Relaxed structures: amorphous Ge22Te66Se12

A learned potential made each cell by melting and quenching, and DFT then relaxed it at 0 K.

A cell of the glass, with its volume free (22 Ge, 12 Se and 66 Te atoms), relaxed in r2SCAN+rVV10:
100
Lattice="15.0546 0 0 0 15.0546 0 0 0 15.0546" pbc="T T T"
Ge 3.752 0.944 0.453
Te 11.436 2.568 0.603
Se 1.411 1.501 0.735
Te 2.638 4.883 0.721
Ge 0.582 14.317 0.701
Se 3.938 9.072 0.785
Te 8.538 0.295 0.924
Te 0.14 7.424 1.284
Ge 3.706 11.405 1.336
Te 5.92 12.8 1.348
Te 13.704 4.07 1.393
Te 10.485 13.024 1.611
Te 6.638 6.582 1.891
Te 7.711 4.035 2.031
Ge 2.18 8.666 2.346
Te 10.968 6.78 2.691
Te 4.579 14.793 2.665
Se 13.226 0.471 2.823
Te 11.694 10.655 2.826
Te 14.573 13.301 2.866
Te 1.892 11.155 3.241
Te 2.796 2.79 3.452
Te 9.998 4.44 3.688
Te 9.035 10.489 3.85
Te 10.056 14.997 4.134
Te 13.646 4.09 4.161
Te 5.755 10.238 4.207
Te 2.608 6.95 4.288
Ge 9.667 8.072 4.569
Ge 14.241 1.584 4.702
Te 14.336 9.459 4.674
Te 7.664 13.764 4.737
Te 1.683 0.821 4.98
Te 4.873 3.868 5.204
Te 7.564 6.567 5.152
Te 4.316 12.236 6.023
Ge 1.029 8.048 6.107
Ge 6.176 8.565 6.102
Te 10.628 1.798 6.237
Te 5.858 1.481 6.283
Se 1.454 4.295 6.72
Ge 12.75 9.78 6.729
Se 0.504 13.104 6.743
Te 11 7.843 6.839
Te 13.027 0.641 6.855
Se 11.525 11.798 6.909
Ge 3.623 5.047 7.343
Ge 4.337 7.5 7.415
Ge 0.253 6.17 7.602
Te 8.158 13.925 7.559
Se 2.556 9.078 7.696
Te 7.649 9.908 7.811
Ge 6.224 12.091 7.782
Ge 2.717 13.373 8.003
Te 8.812 4.424 8.135
Te 12.899 5.279 8.057
Se 14.289 9.63 8.546
Se 2.499 0.707 8.661
Ge 4.676 1.619 8.657
Ge 14.907 11.968 8.711
Te 8.142 6.851 9.267
Ge 11.244 11.587 9.312
Te 13.98 3.105 9.46
Te 4.818 4.087 9.453
Te 10.393 0.973 9.878
Te 1.407 6.732 9.881
Te 5.415 7.437 9.858
Se 1.886 12.073 9.896
Te 8.919 12.421 10.014
Te 5.2 12.753 10.075
Te 13.175 13.038 10.313
Te 6.217 0.413 10.433
Ge 9.246 3.265 10.432
Te 11.068 9.183 10.4
Ge 0.32 4.661 11.003
Te 0.585 0.833 11.263
Te 7.055 3.03 11.807
Te 10.853 4.764 11.806
Te 3.752 9.187 11.969
Te 2.034 3.017 12.089
Te 10.684 0.516 12.539
Ge 12.481 9.589 12.541
Te 0.089 9.736 12.534
Te 13.661 1.51 13.131
Te 13.937 5.639 13.073
Te 6.356 8.964 13.206
Te 7.751 12.169 13.27
Te 7.856 15.042 13.305
Te 3.068 6.629 13.391
Te 3.944 14.468 13.354
Se 11.965 11.72 13.457
Ge 0.603 7.472 13.752
Te 6.597 6.322 14.028
Te 11.553 7.69 14.064
Te 9.725 4.33 14.356
Te 2.192 12.582 14.379
Se 13.681 14.349 14.38
Ge 9.897 11.494 14.579
Te 4.788 3.279 14.941
Te 9.263 9.043 15.027

A cell of the glass, with its volume free (22 Ge, 12 Se and 66 Te atoms), relaxed in r2SCAN+rVV10:
100
Lattice="15.1106 0 0 0 15.1106 0 0 0 15.1106" pbc="T T T"
Te 11.854 10.942 0.073
Te 11.179 1.3 0.236
Te 1.259 11.672 0.31
Ge 4.233 3.117 0.374
Te 3.325 9.788 0.623
Ge 5.946 11.436 0.79
Te 2.445 1.357 0.875
Te 2.974 5.377 1.038
Te 7.96 13.63 1.097
Te 5.775 7.332 1.196
Te 14.131 10.007 1.4
Ge 5.682 14.869 1.444
Te 6.405 2.273 1.637
Te 9.226 4.557 1.718
Te 14.615 15.048 1.827
Te 0.952 4.201 2.553
Ge 7.756 6.475 2.736
Te 12.057 5.547 2.792
Te 9.2 8.635 2.925
Te 13.202 1.852 3.178
Te 11.633 12.891 3.284
Se 4.319 13.991 3.267
Te 2.446 10.47 3.658
Te 14.38 6.904 3.848
Te 14.219 12.112 3.829
Te 9.203 0.995 3.911
Te 2.805 7.603 4.037
Se 7.55 11.583 3.969
Ge 11.629 0.116 4.407
Ge 10.872 7.284 4.404
Te 12.726 9.096 4.642
Te 3.042 4.533 4.711
Ge 5.696 12.788 4.768
Te 6.906 5.686 5.075
Te 1.507 0.838 5.255
Te 9.745 3.344 5.277
Te 5.709 8.174 5.58
Ge 8.024 9.79 5.648
Te 4.1 10.995 5.882
Te 14.133 4.19 6.153
Se 6.252 14.447 6.425
Te 1.521 7.828 6.527
Ge 1.412 5.201 6.624
Se 2 13.844 6.577
Ge 14.627 1.688 6.798
Te 9.89 6.517 6.778
Se 10.01 12.707 6.849
Te 12.511 0.173 6.865
Te 3.909 2.084 7.452
Te 8.694 2.06 7.57
Te 13.406 10.779 7.64
Se 6.734 10.868 7.579
Ge 7.728 13.011 7.55
Te 12.212 6.837 8.255
Ge 2.45 0.108 8.506
Te 2.362 4.557 8.933
Te 5.947 7.998 8.919
Te 5.835 5.159 9.079
Ge 10.157 12.412 9.231
Te 0.185 1.142 9.261
Ge 12.093 9.225 9.323
Te 4.016 11.689 9.371
Te 9.997 3.418 9.541
Te 14.666 12.228 9.627
Te 5.661 2.029 9.688
Te 1.61 10.3 9.681
Se 9.919 10.11 9.808
Se 8.114 13.534 9.841
Te 0.761 6.692 10.068
Se 11.922 13.747 10.091
Ge 7.963 4.769 10.539
Ge 14.401 4.444 10.62
Te 3.445 14.031 10.641
Te 9.081 7.009 11.331
Se 13.408 9.194 11.348
Te 3.445 2.259 11.49
Te 6.787 8.578 11.508
Te 12.258 5.202 12.081
Te 7.299 3.132 12.533
Ge 11.357 13.693 12.477
Te 1.239 11.012 12.563
Te 14.73 0.427 12.727
Te 10.674 1.08 12.659
Se 4.369 6.046 12.705
Te 0.943 3.735 12.813
Ge 1.886 6.618 12.763
Te 3.331 9.185 12.85
Ge 12.704 7.577 13.023
Ge 4.818 3.773 13.147
Se 9.651 12.186 13.124
Te 5.766 12.231 13.293
Ge 7.871 13.987 13.447
Te 13.609 13.151 13.729
Te 9.184 5.711 14.248
Te 4.042 14.5 14.523
Te 14.795 7.719 14.626
Te 10.689 8.162 14.621
Ge 13.785 1.409 14.93
Te 7.279 9.243 15.002
Te 14.344 4.022 15.054

A cell of the glass, with its volume free (22 Ge, 12 Se and 66 Te atoms), relaxed in r2SCAN+rVV10:
100
Lattice="15.1133 0 0 0 15.1133 0 0 0 15.1133" pbc="T T T"
Te 5.694 10.945 0.224
Te 8.118 9.424 0.606
Te 5.466 1.709 0.926
Te 12.268 1.952 0.876
Se 3.195 13.338 0.988
Te 1.376 2.031 1.144
Te 9.365 13.876 1.069
Te 4.772 7.664 1.269
Te 14.042 4.961 1.356
Ge 3.134 5.611 1.433
Ge 0.763 12.712 1.679
Ge 3.388 0.411 1.811
Te 8.957 3.283 1.842
Te 10.582 6.982 2.028
Te 0.875 6.842 2.077
Ge 11.317 10.538 2.647
Se 1.453 10.539 2.703
Ge 6.549 14.46 2.797
Se 12.751 12.463 2.927
Se 4.09 4.387 3.222
Se 10.268 14.72 3.289
Te 8.882 11.084 3.506
Ge 9.214 5.269 3.567
Te 12.222 8.419 3.899
Te 4.254 8.492 3.866
Te 12.967 4.616 3.961
Se 7.254 6.585 4.091
Te 4.554 0.711 4.23
Te 8.217 0.851 4.274
Te 5.753 11.953 4.28
Te 1.299 2.263 4.628
Te 13.708 2.055 4.704
Ge 3.42 6.147 4.717
Ge 1.109 11.071 4.969
Te 0.82 6.043 5.094
Te 0.689 13.693 5.102
Ge 13.356 12.59 5.234
Ge 9.153 9.067 5.354
Te 10.177 4.2 5.761
Te 4.09 13.562 5.822
Te 14.048 10.302 6.242
Ge 6.729 5.892 6.325
Te 6.781 9.794 6.536
Te 11.4 13.812 6.5
Te 3.11 10.4 6.583
Te 7.64 3.523 6.729
Se 4.394 5.71 6.833
Ge 1.577 2.598 7.207
Te 10.658 10.38 7.417
Te 7.825 13.318 7.692
Te 0.936 5.038 7.784
Te 3.966 1.808 7.959
Te 7.65 7.585 8.122
Se 15.005 1.141 8.158
Te 10.859 7.712 8.274
Te 2.014 8.57 8.324
Te 1.041 14.017 8.277
Se 13.5 7.668 8.391
Ge 8.386 10.997 8.933
Te 12.675 13.617 9.008
Te 9.331 1.029 9.581
Te 6.71 14.565 9.867
Te 12.655 4.938 9.979
Te 5.439 6.018 10.211
Te 4.326 12.744 10.161
Ge 3.453 2.59 10.358
Ge 13.861 8.709 10.542
Te 1.04 9.998 10.482
Ge 10.696 14.092 10.662
Te 2.92 5.107 10.802
Te 5.736 10.399 10.983
Se 8.877 4.709 11.092
Te 11.969 10.421 11.087
Te 0.982 14.247 11.314
Te 9.221 12.188 11.451
Te 1.266 1.842 11.637
Ge 9.841 2.596 11.661
Te 12.43 2.812 11.75
Ge 13.482 6.614 11.833
Te 5.55 2.068 11.873
Ge 6.656 4.515 11.965
Te 12.256 14.353 12.847
Te 3.821 13.602 12.854
Te 8.398 8.533 13.104
Ge 10.942 9.111 13.116
Te 4.416 9.408 13.127
Te 0.144 5.297 13.255
Se 8.787 1.473 13.511
Se 11.861 6.96 13.55
Te 1.537 7.676 13.687
Te 6.457 13.084 13.778
Ge 3.492 1.951 14.077
Te 3.363 4.713 14.099
Te 0.721 11.56 14.305
Te 6.534 5.231 14.481
Te 14.287 9.308 14.507
Ge 10.663 0.436 14.571
Te 14.494 0.795 14.613
Te 9.31 5.072 14.845
Te 11.643 10.812 15.064

A cell of the glass, with its volume free (22 Ge, 12 Se and 66 Te atoms), relaxed in r2SCAN+rVV10:
100
Lattice="15.2514 0 0 0 15.2514 0 0 0 15.2514" pbc="T T T"
Te 7.994 7.457 0.245
Te 10.203 11.098 0.228
Ge 2.049 12.792 0.203
Te 1.098 3.342 0.26
Ge 9.07 2.055 0.383
Te 8.689 14.741 0.608
Te 4.727 6.751 0.651
Se 7.172 3.373 0.849
Te 4.782 9.955 0.937
Ge 2.167 9.536 1.156
Se 0.349 14.017 1.364
Te 2.067 6.963 1.541
Ge 11.183 5.029 1.584
Te 13.428 8.337 1.645
Te 11.335 2.388 1.711
Te 4.168 12.642 1.705
Ge 7.751 5.482 1.89
Te 4.024 0.629 2.367
Te 14.948 2.33 2.411
Te 13.647 5.671 2.377
Se 12.877 11.714 2.623
Se 7.344 11.818 2.781
Ge 15.156 12.35 3.004
Ge 7.979 14.112 3.013
Se 1.332 10.453 3.213
Se 9.642 5.477 3.343
Te 5.684 6.167 3.277
Ge 12.668 9.612 3.765
Te 10.091 9.403 3.904
Ge 5.992 15.234 3.933
Te 3.738 2.776 4.335
Te 0.766 3.902 4.418
Te 6.622 2.407 4.574
Te 9.992 14.026 4.693
Te 4.593 9.705 4.793
Ge 6.237 11.708 4.897
Ge 9.764 11.515 5.377
Te 14.87 13.265 5.478
Se 5.398 13.784 5.741
Te 0.841 7.755 5.842
Te 1.619 15.143 5.808
Te 13.901 9.522 6.106
Te 12.765 1.87 6.326
Te 6.348 5.269 6.39
Te 2.418 11.326 6.435
Ge 0.222 2.143 6.548
Te 3.589 5.4 6.464
Te 12.119 5.849 6.475
Se 7.772 10.966 6.576
Te 9.581 3.721 7.085
Te 7.823 7.504 7.33
Te 11.577 11.429 7.279
Te 7.767 1.657 7.691
Te 4.444 9.898 7.695
Ge 11.523 0.1 8.057
Ge 12.043 3.677 8.345
Ge 0.374 6.933 8.277
Ge 11.796 7.331 8.545
Te 0.594 4.307 8.565
Te 10.232 9.441 8.691
Te 3.795 2.027 8.837
Te 13.689 13.958 8.834
Ge 8.686 5.561 8.861
Te 1.066 11.606 8.915
Te 0.456 0.601 9.037
Te 8.978 13.437 9.016
Ge 3.296 4.693 9.086
Se 13.862 7.884 9.601
Te 4.642 13.605 9.819
Ge 8.851 0.674 9.856
Te 2.237 7.734 9.994
Se 11.123 1.427 10.145
Se 10.566 6.108 10.23
Te 6.877 4.405 10.312
Te 3.358 11.168 10.338
Te 6.983 10.027 10.417
Ge 6.989 12.612 10.466
Te 13.107 11.236 10.953
Te 14.651 2.245 11.088
Te 3.316 1.909 11.552
Te 7.021 0.742 11.777
Te 1.078 6.148 11.984
Te 11.272 13.007 11.958
Te 0.937 13.641 11.961
Te 3.262 4.51 12.527
Te 4.996 7.505 12.494
Te 12.258 8.984 12.536
Te 7.316 5.925 12.664
Te 7.525 13.522 12.852
Te 14.413 0.228 13.076
Te 9.741 9.855 13.09
Te 5.826 10.084 13.056
Se 9.917 2.11 13.427
Te 12.886 4.54 13.577
Te 3.105 14.153 13.569
Ge 12.223 1.986 14.291
Te 0.971 10.64 14.408
Te 10.581 6.029 14.508
Te 12.156 12.969 14.538
Ge 14.96 5.664 15.094

A cell of the glass, with its volume free (22 Ge, 12 Se and 66 Te atoms), relaxed in r2SCAN+rVV10:
100
Lattice="15.1442 0 0 0 15.1442 0 0 0 15.1442" pbc="T T T"
Te 8.691 11.982 0.39
Te 10.226 9.638 0.601
Te 13.672 11.437 0.618
Se 4.335 6.138 0.887
Ge 6.634 6.86 1.042
Se 2.268 12.843 1.407
Se 7.825 4.823 1.554
Te 0.882 5.307 1.837
Ge 0.088 7.79 2.012
Te 1.774 1.544 2.139
Te 12.578 3.359 2.161
Ge 0.024 12.771 2.242
Te 14.088 0.058 2.305
Te 5.896 13.805 2.306
Te 10.462 13.561 2.35
Ge 11.786 11 2.559
Te 4.053 3.151 2.774
Se 6.937 8.42 2.802
Se 1.833 9.259 2.782
Ge 3.705 12.859 3.299
Te 6.349 1.178 3.778
Te 13.388 8.4 3.777
Te 10.559 1.816 3.877
Se 10.447 5.75 4.171
Ge 6.676 6.438 4.322
Ge 0.31 9.854 4.496
Te 4.42 10.679 4.593
Se 15.047 12.23 4.553
Te 1.105 1.08 4.801
Te 4.028 6.742 4.81
Te 9.065 13.007 4.763
Te 9.87 9.684 4.945
Ge 8.528 0.333 5.221
Ge 9.615 3.813 5.266
Te 3.39 4.124 5.328
Te 6.947 3.621 5.449
Te 14.151 4.114 5.405
Te 3.349 14.529 5.389
Ge 9.832 7.267 5.907
Te 12.253 0.442 6.235
Te 12.127 10.62 6.251
Te 5.841 12.357 6.282
Se 7.58 7.09 6.543
Te 15.099 6.369 6.772
Te 1.353 9.253 6.842
Ge 12.549 2.911 7.114
Se 10.328 3.719 7.519
Ge 2.198 13.335 7.562
Ge 6.599 2.205 7.73
Te 8.063 0.062 7.779
Se 11.258 7.029 7.791
Se 4.31 1.547 8.012
Te 0.316 11.528 8.036
Te 1.065 0.489 8.263
Te 4.784 8.248 8.303
Ge 11.325 9.324 8.383
Te 2.165 4.958 8.462
Te 13.669 14.472 8.479
Te 4.351 12.431 8.692
Te 8.932 10.255 8.877
Te 13.928 3.268 9.299
Te 9.972 12.69 9.54
Te 6.843 3.93 9.623
Ge 4.227 3.401 9.696
Ge 3.268 6.884 9.895
Te 13.047 9.684 10.315
Ge 13.204 1.078 10.532
Te 5.905 9.533 10.516
Te 1.61 8.538 11.03
Te 10.35 4.232 11.187
Te 9.389 6.863 11.194
Te 13.554 6.993 11.28
Te 10.839 0.845 11.395
Te 4.048 1.355 11.493
Te 6.789 15.087 11.614
Ge 3.625 10.064 11.735
Te 2.974 12.6 11.678
Te 1.099 3.146 11.821
Te 4.685 5.823 11.849
Te 13.795 12.887 11.794
Te 15.081 0.423 12.186
Te 9.027 13.187 12.192
Ge 11.385 7.479 12.71
Te 8.415 3.338 13.004
Te 11.469 10.073 13.14
Te 7.349 11.094 13.068
Te 14.442 4.641 13.233
Te 0.736 11.89 13.242
Te 3.554 2.628 13.928
Ge 3.462 6.887 13.934
Se 7.583 7.32 14.055
Te 3.931 9.435 14.257
Te 6.084 14.492 14.334
Ge 1.032 6.183 14.475
Ge 8.855 5.345 14.611
Te 14.675 8.301 14.669
Te 11.378 6.097 14.939
Te 11.728 2.265 14.965
Te 6.048 2.011 15.107
Te 12.593 14.729 15.091

A cell of the glass, with its volume free (22 Ge, 12 Se and 66 Te atoms), relaxed in r2SCAN+rVV10:
100
Lattice="15.1975 0 0 0 15.1975 0 0 0 15.1975" pbc="T T T"
Se 2.611 6.932 0.123
Te 5.268 0.488 0.436
Te 2.022 2.864 0.445
Te 10.592 8.068 0.357
Se 9.197 15.123 0.922
Te 13.354 10.99 1.475
Te 7.655 11.159 1.58
Te 0.661 12.172 1.626
Te 13.567 0.049 1.796
Te 11.646 3.094 1.806
Se 5.448 4.177 2.073
Ge 8.833 8.863 2.093
Te 3.222 10.387 2.131
Te 9.37 4.635 2.248
Te 14.265 8.585 2.477
Te 6.728 7.405 2.66
Te 3.456 13.114 2.827
Te 6.994 0.756 3.244
Te 2.551 0.953 3.433
Ge 7.24 3.459 3.666
Te 5.655 9.723 3.692
Te 11.583 14.694 3.72
Ge 15.195 0.587 3.802
Ge 11.864 2.059 4.227
Te 10.205 9.332 4.323
Te 2.061 3.808 4.417
Ge 12.477 8.081 4.364
Se 12.421 5.751 4.571
Ge 9.94 5.67 4.809
Se 14.155 2.387 4.999
Te 1.201 6.533 5.085
Ge 2.456 12.666 5.22
Te 15.033 13.441 5.158
Te 2.008 10.111 5.442
Te 8.637 0.2 5.501
Te 4.434 6.682 5.781
Te 10.147 3.123 5.898
Te 7.925 12.711 6.142
Ge 3.672 4.263 6.416
Te 13.608 9.187 6.474
Se 4.246 13.487 6.483
Se 5.384 2.662 6.705
Te 10.488 12.07 6.871
Te 6.95 6.378 7.044
Ge 1.037 6.237 7.665
Ge 14.879 14.305 7.677
Te 10.222 6.694 7.885
Te 5.497 9.816 7.852
Ge 2.878 10.011 7.893
Te 12.689 0.456 8.046
Ge 7.236 3.813 7.975
Te 1.549 0.757 8.216
Se 13.971 5.441 8.237
Ge 12.639 7.526 8.19
Se 2.313 4.369 8.395
Te 8.939 0.48 8.743
Ge 10.869 13.912 8.736
Ge 3.613 14.274 8.732
Te 9.008 9.615 9.005
Te 14.793 12.074 8.962
Ge 5.695 7.432 9.336
Te 1.576 8.206 9.276
Te 10.299 4.461 9.731
Te 2.475 11.961 9.728
Te 4.578 1.959 9.833
Te 5.458 11.775 10.097
Se 12.871 8.745 10.218
Te 6.109 4.176 10.494
Se 7.757 7.967 10.549
Te 8.691 11.744 10.808
Te 14.309 4.893 10.955
Te 10.147 1.59 11.129
Te 11.279 12.755 11.064
Te 14.366 14.439 11.301
Ge 12.768 6.878 11.655
Te 2.959 5.141 11.917
Te 4.199 9.158 11.916
Te 2.984 1.704 12.11
Te 10.404 5.854 12.113
Te 7.741 15.036 12.068
Te 5.081 13.765 12.327
Te 1.232 13.449 12.857
Te 14.333 1.439 13.136
Te 0.541 10.748 13.078
Ge 4.018 7.028 13.359
Te 9.56 9.49 13.374
Te 11.698 2.055 13.714
Te 13.107 10.795 13.664
Te 6.515 6.386 13.809
Te 13.779 7.669 13.909
Te 14.278 4.854 14.019
Te 5.893 10.045 13.954
Ge 1.722 5.002 14.207
Ge 4.221 2.496 14.315
Se 8.076 3.102 14.274
Ge 7.589 0.767 14.503
Te 11.128 14.585 14.48
Te 4.353 12.199 14.559
Te 9.408 11.934 14.685
Ge 6.048 4.109 14.975
